Relaxed structures: R-3m RbYS2(10-11) on Pnma Ca3SiO(001)

4 cells of RbYS2(10-11) on 2 of Ca3SiO(001), with [2-31-1] along [010]; the film is strained by +4.4% and −4.5% in the plane and +0.3% along its normal. The learned potential PET-MAD placed the film on the substrate, for up to three pairs of terminations. DFT then relaxed up to 6 Å on each side of the interface, with the rest of the substrate held and the rest of the film rigid, and the same atoms of each slab alone.

The interface (84 Ca, 28 O, 24 Rb, 48 S, 28 Si and 24 Y atoms), relaxed in r2SCAN+rVV10:
236
Lattice="0 9.3745 0 -13.2642 0 0 0 0 57.6" pbc="T T F"
Ca -12.112 0.004 6.531
Ca -5.48 0.004 6.531
Ca -12.113 4.689 6.529
Ca -5.481 4.689 6.529
Ca -9.797 7.03 7.599
Ca -3.165 7.03 7.599
O -10.136 4.707 7.726
O -3.504 4.707 7.726
O -10.135 9.352 7.727
O -3.503 9.352 7.727
Ca -9.884 2.344 7.78
Ca -3.252 2.344 7.78
Si -13.168 2.345 7.901
Si -6.536 2.345 7.901
Si -13.138 7.03 7.966
Si -6.506 7.03 7.966
Ca -8.15 4.732 9.186
Ca -1.518 4.732 9.186
Ca -8.152 9.329 9.187
Ca -1.52 9.329 9.187
Ca -11.434 4.803 9.617
Ca -4.802 4.803 9.617
Ca -11.434 9.254 9.618
Ca -4.802 9.254 9.618
Ca -6.633 2.343 10.917
Ca -0.001 2.343 10.917
O -13.261 0.012 11.09
O -6.629 0.012 11.09
Si -9.931 2.347 11.071
Si -3.299 2.347 11.071
O -13.261 4.675 11.09
O -6.628 4.675 11.09
Si -9.877 7.031 11.074
Si -3.245 7.031 11.074
Ca -6.702 7.031 11.221
Ca -0.07 7.031 11.221
Ca -8.335 0.155 12.676
Ca -1.702 0.155 12.676
Ca -8.335 4.532 12.676
Ca -1.702 4.532 12.676
Ca -11.651 0.155 12.763
Ca -5.019 0.155 12.763
Ca -11.651 4.532 12.763
Ca -5.019 4.532 12.763
Ca -9.951 7.031 14.165
Ca -3.319 7.031 14.165
O -9.948 0 14.383
O -3.316 0 14.383
Si -6.649 2.344 14.38
Si -0.016 2.344 14.38
O -9.948 4.687 14.383
O -3.316 4.687 14.383
Si -13.248 7.031 14.385
Si -6.616 7.031 14.385
Ca -9.945 2.344 14.6
Ca -3.313 2.344 14.6
Ca -8.246 4.842 16.002
Ca -1.614 4.842 16.002
Ca -8.246 9.219 16.002
Ca -1.614 9.219 16.002
Ca -11.562 4.842 16.089
Ca -4.93 4.842 16.089
Ca -11.562 9.219 16.089
Ca -4.93 9.219 16.089
Ca -13.261 2.344 17.491
Ca -6.629 2.344 17.491
O -6.632 0 17.709
O 0 0 17.709
Si -9.965 2.344 17.711
Si -3.333 2.344 17.711
O -6.632 4.687 17.709
O 0 4.687 17.709
Si -9.932 7.031 17.706
Si -3.3 7.031 17.706
Ca -6.635 7.031 17.926
Ca -0.003 7.031 17.926
Ca -8.335 0.155 19.328
Ca -1.702 0.155 19.328
Ca -8.335 4.532 19.328
Ca -1.702 4.532 19.328
Ca -11.651 0.155 19.415
Ca -5.019 0.155 19.415
Ca -11.651 4.532 19.415
Ca -5.019 4.532 19.415
Ca -9.951 7.031 20.817
Ca -3.319 7.031 20.817
O -9.948 0 21.035
O -3.316 0 21.035
Si -6.649 2.344 21.032
Si -0.016 2.344 21.032
O -9.948 4.687 21.035
O -3.316 4.687 21.035
Si -13.248 7.031 21.037
Si -6.616 7.031 21.037
Ca -9.945 2.344 21.252
Ca -3.313 2.344 21.252
Ca -11.562 4.842 22.741
Ca -8.246 4.842 22.654
Ca -4.93 4.842 22.741
Ca -1.614 4.842 22.654
Ca -11.562 9.219 22.741
Ca -8.246 9.219 22.654
Ca -4.93 9.219 22.741
Ca -1.614 9.219 22.654
Ca -13.247 2.343 24.216
Ca -6.538 2.34 24.215
Si -10.021 2.336 24.341
Si -3.361 2.349 24.331
O -6.632 4.695 24.318
O -0.009 4.702 24.349
Si -9.953 7.033 24.315
O -6.639 9.363 24.348
O -0.001 9.354 24.321
Si -3.335 7.025 24.359
Ca -13.224 7.027 24.518
Ca -6.67 7.031 24.502
Ca -1.81 0.057 25.823
Ca -8.44 4.547 25.823
Ca -8.452 0.146 25.86
Ca -1.825 4.622 25.858
Ca -5.118 0 26.241
Ca -11.736 0.077 26.19
Ca -11.754 4.602 26.241
Ca -5.106 4.675 26.191
Si -0.18 2.275 27.482
Si -6.678 2.392 27.501
Si -6.799 6.942 27.512
Ca -9.977 7.015 27.503
Si -13.263 7.095 27.548
O -9.836 4.653 27.63
O -3.198 9.367 27.639
O -9.822 0.013 27.709
Ca -3.418 2.33 27.663
O -3.196 4.682 27.717
Ca -3.374 7.039 27.714
Ca -10.094 2.354 27.853
Ca -7.726 0.012 28.959
Ca -8.036 4.582 28.959
Ca -1.101 4.718 28.968
Ca -1.383 9.278 28.965
Rb -11.45 0.075 30.047
Rb -4.919 4.981 30.046
S -2.614 7.031 30.644
S -9.263 2.322 30.67
S -12.667 4.426 31.094
S -6.032 9.114 31.092
Y -6.799 2.141 31.903
Y -0.178 6.823 31.907
Y -10.22 4.555 31.99
Y -3.579 9.245 31.983
S -0.823 0.042 32.546
S -7.462 4.732 32.541
S -4.168 2.444 32.633
S -10.803 7.127 32.641
Rb -0.968 3.056 33.402
Rb -7.601 7.747 33.404
Rb -10.797 0.809 33.453
Rb -4.148 5.492 33.458
S -7.461 1.466 34.387
S -10.741 3.814 34.436
S -0.833 6.15 34.392
S -4.108 8.501 34.431
Y -4.805 1.658 35.281
Y -8.095 3.996 35.259
Y -11.438 6.345 35.284
Y -1.463 8.684 35.259
S -2.189 1.797 36.167
S -5.505 4.14 36.167
S -8.821 6.484 36.167
S -12.137 8.828 36.167
Rb -8.806 0.127 36.975
Rb -12.122 2.471 36.975
Rb -2.174 4.814 36.975
Rb -5.49 7.158 36.975
S -5.476 0.799 37.784
S -8.792 3.143 37.784
S -12.108 5.486 37.784
S -2.16 7.83 37.784
Y -2.831 0.913 38.712
Y -6.147 3.256 38.712
Y -9.463 5.6 38.712
Y -12.779 7.944 38.712
S -0.188 1.029 39.642
S -3.504 3.373 39.642
S -6.82 5.716 39.642
S -10.136 8.06 39.642
Rb -10.121 1.703 40.45
Rb -0.173 4.047 40.45
Rb -3.489 6.39 40.45
Rb -6.805 8.734 40.45
S -3.475 0.031 41.259
S -6.791 2.375 41.259
S -10.107 4.719 41.259
S -0.159 7.062 41.259
Y -0.83 0.145 42.187
Y -4.146 2.489 42.187
Y -7.462 4.832 42.187
Y -10.778 7.176 42.187
S -11.451 0.261 43.117
S -1.503 2.605 43.117
S -4.819 4.949 43.117
S -8.135 7.292 43.117
Rb -8.12 0.935 43.925
Rb -11.436 3.279 43.925
Rb -1.488 5.623 43.925
Rb -4.804 7.966 43.925
S -4.79 1.607 44.733
S -8.106 3.951 44.733
S -11.422 6.295 44.733
S -1.474 8.638 44.733
Y -2.18 1.752 45.648
Y -8.812 6.439 45.648
Y -5.516 4.082 45.655
Y -12.148 8.769 45.655
S -12.784 1.949 46.486
S -2.866 4.29 46.482
S -6.152 6.636 46.486
S -9.498 8.977 46.482
Rb -9.447 2.642 47.498
Rb -2.815 7.329 47.498
Rb -5.983 0.274 47.602
Rb -12.615 4.962 47.602
S -2.77 1.004 48.227
S -9.402 5.691 48.227
S -6.179 3.336 48.291
S -12.811 8.024 48.291
Y -0.082 1.289 48.981
Y -3.431 3.559 48.953
Y -6.714 5.977 48.981
Y -10.063 8.246 48.953
S -10.911 1.151 50.06
S -1.014 3.549 50.057
S -4.279 5.839 50.06
S -7.646 8.236 50.057
Rb -7.977 1.824 51.104
Rb -1.345 6.512 51.104

The strained slab of R-3m RbYS2(10-11) alone (24 Rb, 48 S and 24 Y atoms), relaxed in r2SCAN+rVV10:
96
Lattice="0 9.3745 0 -13.2642 0 0 0 0 34.56" pbc="T T F"
Rb -12.287 1.573 6.641
Rb -5.655 6.262 6.639
S -9.326 2.252 7.683
S -12.587 4.558 7.671
S -2.694 6.94 7.683
S -5.955 9.246 7.67
Y -6.889 2.126 8.762
Y -10.174 4.537 8.782
Y -0.257 6.813 8.762
Y -3.542 9.225 8.782
S -0.789 0.073 9.437
S -7.421 4.761 9.437
S -4.201 2.404 9.508
S -10.833 7.091 9.508
Rb -0.994 3.137 10.122
Rb -7.626 7.824 10.12
Rb -10.791 0.761 10.241
Rb -4.158 5.449 10.241
S -7.452 1.458 11.248
S -0.82 6.146 11.248
S -10.736 3.803 11.251
S -4.104 8.49 11.251
Y -4.789 1.651 12.088
Y -8.088 4.011 12.086
Y -11.421 6.338 12.088
Y -1.455 8.698 12.087
S -2.179 1.797 13.001
S -5.495 4.14 13.001
S -8.811 6.484 13.001
S -12.127 8.828 13.001
Rb -8.797 0.127 13.809
Rb -12.113 2.471 13.809
Rb -2.164 4.814 13.809
Rb -5.481 7.158 13.809
S -5.466 0.799 14.618
S -8.782 3.142 14.618
S -12.098 5.486 14.618
S -2.15 7.83 14.618
Y -2.821 0.913 15.546
Y -6.137 3.256 15.546
Y -9.453 5.6 15.546
Y -12.77 7.944 15.546
S -0.178 1.029 16.476
S -3.494 3.373 16.476
S -6.81 5.716 16.476
S -10.126 8.06 16.476
Rb -10.111 1.703 17.284
Rb -0.163 4.046 17.284
Rb -3.479 6.39 17.284
Rb -6.795 8.734 17.284
S -3.465 0.031 18.093
S -6.781 2.375 18.093
S -10.097 4.718 18.093
S -0.149 7.062 18.093
Y -0.82 0.145 19.021
Y -4.136 2.489 19.021
Y -7.452 4.832 19.021
Y -10.768 7.176 19.021
S -11.441 0.261 19.951
S -1.493 2.605 19.951
S -4.809 4.948 19.951
S -8.125 7.292 19.951
Rb -8.11 0.935 20.759
Rb -11.427 3.279 20.759
Rb -1.478 5.622 20.759
Rb -4.794 7.966 20.759
S -4.78 1.607 21.567
S -8.096 3.951 21.567
S -11.412 6.294 21.567
S -1.464 8.638 21.567
Y -2.17 1.752 22.482
Y -5.506 4.081 22.489
Y -8.802 6.439 22.482
Y -12.138 8.768 22.489
S -12.774 1.948 23.32
S -2.856 4.29 23.316
S -6.142 6.636 23.32
S -9.488 8.977 23.316
Rb -9.437 2.642 24.332
Rb -2.805 7.329 24.332
Rb -5.973 0.274 24.436
Rb -12.605 4.961 24.436
S -2.76 1.004 25.061
S -6.17 3.336 25.125
S -9.392 5.691 25.061
S -12.802 8.023 25.125
Y -0.072 1.289 25.816
Y -3.421 3.559 25.787
Y -6.705 5.976 25.816
Y -10.053 8.246 25.787
S -10.902 1.151 26.894
S -1.004 3.549 26.891
S -4.269 5.839 26.894
S -7.636 8.236 26.891
Rb -7.967 1.824 27.938
Rb -1.335 6.511 27.938

The interface (84 Ca, 28 O, 24 Rb, 48 S, 28 Si and 24 Y atoms), relaxed in r2SCAN+rVV10:
236
Lattice="0 9.3745 0 -13.2642 0 0 0 0 57.6" pbc="T T F"
Ca -7.755 0.002 6.522
Ca -1.123 0.002 6.522
Ca -7.757 4.69 6.52
Ca -1.125 4.69 6.52
Ca -10.113 7.032 7.568
Ca -3.481 7.032 7.568
O -9.752 4.712 7.711
O -3.12 4.712 7.711
O -9.752 9.352 7.713
O -3.12 9.352 7.713
Ca -10.007 2.344 7.76
Ca -3.375 2.344 7.76
Si -6.715 2.344 7.904
Si -0.083 2.344 7.904
Si -6.728 7.031 7.962
Si -0.096 7.031 7.962
Ca -11.705 4.731 9.234
Ca -5.072 4.731 9.234
Ca -11.703 9.33 9.236
Ca -5.071 9.33 9.236
Ca -8.428 4.816 9.576
Ca -1.796 4.816 9.576
Ca -8.428 9.242 9.576
Ca -1.796 9.242 9.576
Ca -13.252 2.344 10.919
Ca -6.62 2.344 10.919
O -6.646 0.011 11.098
O -0.014 0.011 11.098
Si -9.993 2.345 11.071
Si -3.361 2.345 11.071
O -6.647 4.675 11.098
O -0.015 4.675 11.098
Si -10.005 7.034 11.081
Si -3.373 7.034 11.081
Ca -13.184 7.031 11.229
Ca -6.552 7.031 11.229
Ca -8.335 0.155 12.682
Ca -1.702 0.155 12.682
Ca -8.335 4.532 12.682
Ca -1.702 4.532 12.682
Ca -11.651 0.155 12.77
Ca -5.019 0.155 12.77
Ca -11.651 4.532 12.77
Ca -5.019 4.532 12.77
Ca -9.951 7.031 14.171
Ca -3.319 7.031 14.171
O -9.948 0 14.389
O -3.316 0 14.389
Si -6.649 2.344 14.386
Si -0.016 2.344 14.386
O -9.948 4.687 14.389
O -3.316 4.687 14.389
Si -13.248 7.031 14.392
Si -6.616 7.031 14.392
Ca -9.945 2.344 14.607
Ca -3.313 2.344 14.607
Ca -8.246 4.842 16.008
Ca -1.614 4.842 16.008
Ca -8.246 9.219 16.008
Ca -1.614 9.219 16.008
Ca -11.562 4.842 16.096
Ca -4.93 4.842 16.096
Ca -11.562 9.219 16.096
Ca -4.93 9.219 16.096
Ca -13.261 2.344 17.497
Ca -6.629 2.344 17.497
O -6.632 0 17.715
O 0 0 17.715
Si -9.965 2.344 17.718
Si -3.333 2.344 17.718
O -6.632 4.687 17.715
O 0 4.687 17.715
Si -9.932 7.031 17.712
Si -3.3 7.031 17.712
Ca -6.635 7.031 17.933
Ca -0.003 7.031 17.933
Ca -8.335 0.155 19.334
Ca -1.702 0.155 19.334
Ca -8.335 4.532 19.334
Ca -1.702 4.532 19.334
Ca -11.651 0.155 19.422
Ca -5.019 0.155 19.422
Ca -11.651 4.532 19.422
Ca -5.019 4.532 19.422
Ca -9.951 7.031 20.823
Ca -3.319 7.031 20.823
O -9.948 0 21.041
O -3.316 0 21.041
Si -6.649 2.344 21.038
Si -0.016 2.344 21.038
O -9.948 4.687 21.041
O -3.316 4.687 21.041
Si -13.248 7.031 21.044
Si -6.616 7.031 21.044
Ca -9.945 2.344 21.259
Ca -3.313 2.344 21.259
Ca -11.562 4.842 22.748
Ca -8.246 4.842 22.66
Ca -4.93 4.842 22.748
Ca -1.614 4.842 22.66
Ca -11.562 9.219 22.748
Ca -8.246 9.219 22.66
Ca -4.93 9.219 22.748
Ca -1.614 9.219 22.66
Ca -6.737 2.34 24.219
Ca -0.039 2.344 24.209
Si -9.903 2.349 24.34
Si -3.251 2.336 24.35
O -6.619 4.695 24.325
Si -3.276 7.031 24.332
O -13.249 9.358 24.327
O -13.24 4.699 24.355
Si -9.902 7.029 24.383
O -6.613 9.366 24.354
Ca -6.597 7.032 24.509
Ca -0.024 7.028 24.533
Ca -11.478 0.113 25.869
Ca -4.837 0.158 25.909
Ca -4.846 4.535 25.863
Ca -11.465 4.569 25.91
Ca -1.556 0.066 26.162
Ca -1.539 4.615 26.207
Ca -8.188 4.682 26.171
Ca -8.182 9.371 26.214
Si -13.11 2.282 27.496
Si -6.603 2.392 27.506
Si -6.455 6.95 27.508
Ca -3.289 7.014 27.529
O -3.434 4.646 27.645
Si -0.013 7.096 27.556
O -10.083 0.006 27.665
O -3.449 0.016 27.729
O -10.077 4.687 27.741
Ca -9.95 7.041 27.686
Ca -9.799 2.34 27.76
Ca -3.132 2.355 27.88
Ca -5.555 0.02 28.982
Ca -5.235 4.553 28.967
Ca -12.175 4.722 29.002
Ca -11.912 9.284 28.982
Rb -1.843 0.074 30.067
Rb -8.24 5.247 30.075
S -4.054 2.314 30.683
S -10.719 7.031 30.661
S -0.659 4.43 31.096
S -7.301 9.105 31.084
Y -6.545 2.147 31.893
Y -13.15 6.822 31.922
Y -3.102 4.553 32.004
Y -9.75 9.238 32.001
S -12.503 0.04 32.564
S -9.164 2.436 32.643
S -5.859 4.731 32.554
S -2.523 7.126 32.655
Rb -12.366 3.053 33.411
Rb -5.729 7.751 33.414
Rb -2.544 0.805 33.47
Rb -9.207 5.472 33.477
S -5.869 1.466 34.383
S -2.583 3.81 34.448
S -12.495 6.145 34.404
S -9.215 8.492 34.443
Y -8.518 1.653 35.288
Y -5.232 3.991 35.267
Y -1.888 6.342 35.296
Y -11.862 8.68 35.271
S -11.137 1.793 36.178
S -7.821 4.136 36.178
S -4.505 6.48 36.178
S -1.189 8.824 36.178
Rb -4.519 0.123 36.986
Rb -1.203 2.467 36.986
Rb -11.152 4.811 36.986
Rb -7.835 7.154 36.986
S -7.85 0.795 37.794
S -4.534 3.139 37.794
S -1.218 5.482 37.794
S -11.166 7.826 37.794
Y -10.495 0.909 38.723
Y -7.179 3.253 38.723
Y -3.862 5.596 38.723
Y -0.546 7.94 38.723
S -13.138 1.025 39.653
S -9.822 3.369 39.653
S -6.506 5.712 39.653
S -3.19 8.056 39.653
Rb -3.204 1.699 40.461
Rb -13.153 4.043 40.461
Rb -9.836 6.386 40.461
Rb -6.521 8.73 40.461
S -9.851 0.027 41.269
S -6.535 2.371 41.269
S -3.219 4.715 41.269
S -13.167 7.058 41.269
Y -12.496 0.141 42.198
Y -9.18 2.485 42.198
Y -5.864 4.829 42.198
Y -2.548 7.172 42.198
S -1.875 0.258 43.127
S -11.823 2.601 43.127
S -8.507 4.945 43.127
S -5.191 7.288 43.127
Rb -5.205 0.932 43.936
Rb -1.89 3.275 43.936
Rb -11.838 5.619 43.936
Rb -8.522 7.962 43.936
S -8.536 1.603 44.744
S -5.22 3.947 44.744
S -1.904 6.291 44.744
S -11.852 8.634 44.744
Y -11.126 1.734 45.666
Y -7.83 4.092 45.659
Y -4.494 6.421 45.666
Y -1.198 8.779 45.659
S -0.512 1.942 46.492
S -10.49 4.288 46.496
S -7.144 6.63 46.492
S -3.858 8.976 46.496
Rb -7.195 0.294 47.508
Rb -0.562 4.981 47.508
Rb -4.027 2.614 47.612
Rb -10.659 7.301 47.612
S -7.24 3.344 48.238
S -0.608 8.031 48.238
S -10.463 0.989 48.301
S -3.83 5.676 48.301
Y -13.211 1.211 48.963
Y -9.927 3.629 48.992
Y -6.579 5.899 48.963
Y -3.295 8.316 48.992
S -2.364 1.202 50.068
S -12.363 3.491 50.071
S -8.996 5.889 50.068
S -5.731 8.178 50.071
Rb -2.033 4.164 51.114
Rb -8.665 8.851 51.114

The interface (84 Ca, 28 O, 24 Rb, 48 S, 28 Si and 24 Y atoms), relaxed in r2SCAN+rVV10:
236
Lattice="0 9.3745 0 -13.2642 0 0 0 0 60.48" pbc="T T F"
Ca -7.613 0.018 7.875
Ca -0.981 0.018 7.875
Ca -12.255 4.676 7.888
Ca -5.623 4.676 7.888
Ca -9.95 7.035 8.953
Ca -3.317 7.035 8.953
O -9.631 9.357 9.044
O -2.999 9.357 9.044
Ca -9.952 2.338 9.11
Ca -3.32 2.338 9.11
O -10.255 4.701 9.053
O -3.622 4.701 9.053
Si -13.254 2.345 9.274
Si -6.622 2.345 9.274
Si -13.25 7.04 9.315
Si -6.618 7.04 9.315
Ca -8.234 4.746 10.572
Ca -1.602 4.746 10.572
Ca -11.623 9.314 10.625
Ca -4.991 9.314 10.625
Ca -8.352 9.264 10.915
Ca -1.72 9.264 10.915
Ca -11.502 4.786 10.956
Ca -4.87 4.786 10.956
Ca -13.258 2.345 12.281
Ca -6.626 2.345 12.281
Si -9.96 2.343 12.421
Si -3.328 2.343 12.421
Si -9.939 7.037 12.426
Si -3.307 7.037 12.426
O -13.255 0.011 12.46
O -6.622 0.011 12.46
O -6.651 4.675 12.456
O -0.018 4.675 12.456
Ca -13.259 7.029 12.594
Ca -6.627 7.029 12.594
Ca -8.335 0.155 14.038
Ca -1.702 0.155 14.038
Ca -8.335 4.532 14.038
Ca -1.702 4.532 14.038
Ca -11.651 0.155 14.126
Ca -5.019 0.155 14.126
Ca -11.651 4.532 14.126
Ca -5.019 4.532 14.126
Ca -9.951 7.031 15.528
Ca -3.319 7.031 15.528
O -9.948 0 15.745
O -3.316 0 15.745
Si -6.649 2.344 15.742
Si -0.016 2.344 15.742
O -9.948 4.687 15.745
O -3.316 4.687 15.745
Si -13.248 7.031 15.748
Si -6.616 7.031 15.748
Ca -9.945 2.344 15.963
Ca -3.313 2.344 15.963
Ca -8.246 4.842 17.364
Ca -1.614 4.842 17.364
Ca -8.246 9.219 17.364
Ca -1.614 9.219 17.364
Ca -11.562 4.842 17.452
Ca -4.93 4.842 17.452
Ca -11.562 9.219 17.452
Ca -4.93 9.219 17.452
Ca -13.261 2.344 18.854
Ca -6.629 2.344 18.854
O -6.632 0 19.071
O 0 0 19.071
Si -9.965 2.344 19.074
Si -3.333 2.344 19.074
O -6.632 4.687 19.071
O 0 4.687 19.071
Si -9.932 7.031 19.068
Si -3.3 7.031 19.068
Ca -6.635 7.031 19.289
Ca -0.003 7.031 19.289
Ca -8.335 0.155 20.69
Ca -1.702 0.155 20.69
Ca -8.335 4.532 20.69
Ca -1.702 4.532 20.69
Ca -11.651 0.155 20.778
Ca -5.019 0.155 20.778
Ca -11.651 4.532 20.778
Ca -5.019 4.532 20.778
Ca -9.951 7.031 22.18
Ca -3.319 7.031 22.18
O -9.948 0 22.397
O -3.316 0 22.397
Si -6.649 2.344 22.394
Si -0.016 2.344 22.394
O -9.948 4.687 22.397
O -3.316 4.687 22.397
Si -13.248 7.031 22.4
Si -6.616 7.031 22.4
Ca -9.945 2.344 22.615
Ca -3.313 2.344 22.615
Ca -8.246 4.842 24.016
Ca -1.614 4.842 24.016
Ca -8.246 9.219 24.016
Ca -1.614 9.219 24.016
Ca -11.562 4.842 24.104
Ca -4.93 4.842 24.104
Ca -11.562 9.219 24.104
Ca -4.93 9.219 24.104
Ca -13.223 2.344 25.545
Ca -6.719 2.338 25.598
Si -9.962 2.34 25.715
Si -3.334 2.362 25.7
O -13.258 4.703 25.676
O -6.62 4.698 25.722
Si -9.951 7.036 25.72
Si -3.295 7.041 25.699
O -6.639 9.36 25.707
O -0.003 9.365 25.685
Ca -0.06 7.034 25.845
Ca -6.541 7.033 25.906
Ca -1.757 4.539 27.237
Ca -8.455 4.705 27.164
Ca -11.55 0.026 27.297
Ca -4.914 0.2 27.274
Ca -1.645 0.166 27.463
Ca -11.668 4.646 27.477
Ca -5.016 4.538 27.626
Ca -8.287 9.285 27.594
Si -13.223 2.356 28.771
Si -0.078 7.035 28.828
Si -6.748 2.301 28.945
Ca -3.176 7.098 28.854
O -3.478 0.077 29.023
O -9.786 4.697 29.001
Si -6.472 7.116 28.952
Ca -10.026 2.351 29.051
O -2.984 4.678 29.183
O -10.237 9.348 29.167
Ca -10.295 6.954 29.291
Ca -3.12 2.339 29.45
Ca -7.796 4.766 30.141
Ca -5.303 0.151 30.349
Ca -0.838 4.657 30.294
Ca -12.424 9.371 30.413
Rb -8.509 9.073 31.467
Rb -4.497 5.389 31.577
S -4.148 2.218 32.211
S -10.867 7.103 32.249
S -0.871 0.144 32.554
S -7.503 4.946 32.767
Y -6.668 2.472 33.395
Y -0.081 7.133 33.396
Y -10.062 4.788 33.497
Y -3.294 0.046 33.552
S -9.336 2.212 34.118
S -6.058 9.269 34.093
S -12.706 4.586 34.155
S -2.759 6.853 34.188
Rb -2.592 3.78 34.808
Rb -12.54 1.537 34.875
Rb -9.379 8.534 34.956
Rb -6.034 6.283 35.11
S -6.058 3.163 35.888
S -9.44 5.509 35.948
S -12.72 7.852 35.902
S -2.772 0.82 35.982
Y -5.423 0.647 36.791
Y -8.728 2.979 36.784
Y -12.073 5.331 36.796
Y -2.085 7.652 36.808
S -8.024 0.495 37.694
S -11.34 2.839 37.694
S -1.391 5.182 37.694
S -4.707 7.526 37.694
Rb -1.406 2.165 38.503
Rb -4.722 4.508 38.503
Rb -8.038 6.852 38.503
Rb -11.354 9.195 38.503
S -4.736 1.493 39.311
S -8.052 3.836 39.311
S -11.368 6.18 39.311
S -1.42 8.524 39.311
Y -7.381 1.379 40.239
Y -10.697 3.723 40.239
Y -0.749 6.066 40.239
Y -4.065 8.41 40.239
S -10.025 1.263 41.169
S -0.076 3.606 41.169
S -3.393 5.95 41.169
S -6.709 8.293 41.169
Rb -0.091 0.589 41.978
Rb -3.407 2.932 41.978
Rb -6.723 5.276 41.978
Rb -10.039 7.62 41.978
S -6.737 2.26 42.786
S -10.053 4.604 42.786
S -0.105 6.948 42.786
S -3.421 9.291 42.786
Y -9.382 2.147 43.714
Y -12.698 4.49 43.714
Y -2.75 6.834 43.714
Y -6.066 9.177 43.714
S -12.026 2.03 44.644
S -2.078 4.374 44.644
S -5.394 6.718 44.644
S -8.71 9.061 44.644
Rb -2.092 1.356 45.453
Rb -5.408 3.7 45.453
Rb -8.724 6.044 45.453
Rb -12.04 8.387 45.453
S -5.422 0.685 46.261
S -8.738 3.028 46.261
S -12.055 5.372 46.261
S -2.106 7.715 46.261
Y -8.012 0.554 47.183
Y -11.349 2.883 47.175
Y -1.38 5.241 47.183
Y -4.717 7.57 47.175
S -10.663 0.345 48.009
S -0.745 2.687 48.013
S -4.031 5.033 48.009
S -7.377 7.374 48.013
Rb -4.081 1.994 49.025
Rb -10.713 6.681 49.025
Rb -7.546 4.361 49.129
Rb -0.914 9.048 49.129
S -7.349 1.299 49.818
S -10.759 3.632 49.755
S -0.717 5.986 49.818
S -4.127 8.319 49.755
Y -10.097 1.077 50.48
Y -0.182 3.346 50.509
Y -3.465 5.764 50.48
Y -6.814 8.033 50.509
S -12.514 1.086 51.585
S -2.617 3.484 51.587
S -5.882 5.774 51.585
S -9.249 8.171 51.587
Rb -5.552 2.811 52.631
Rb -12.184 7.498 52.631
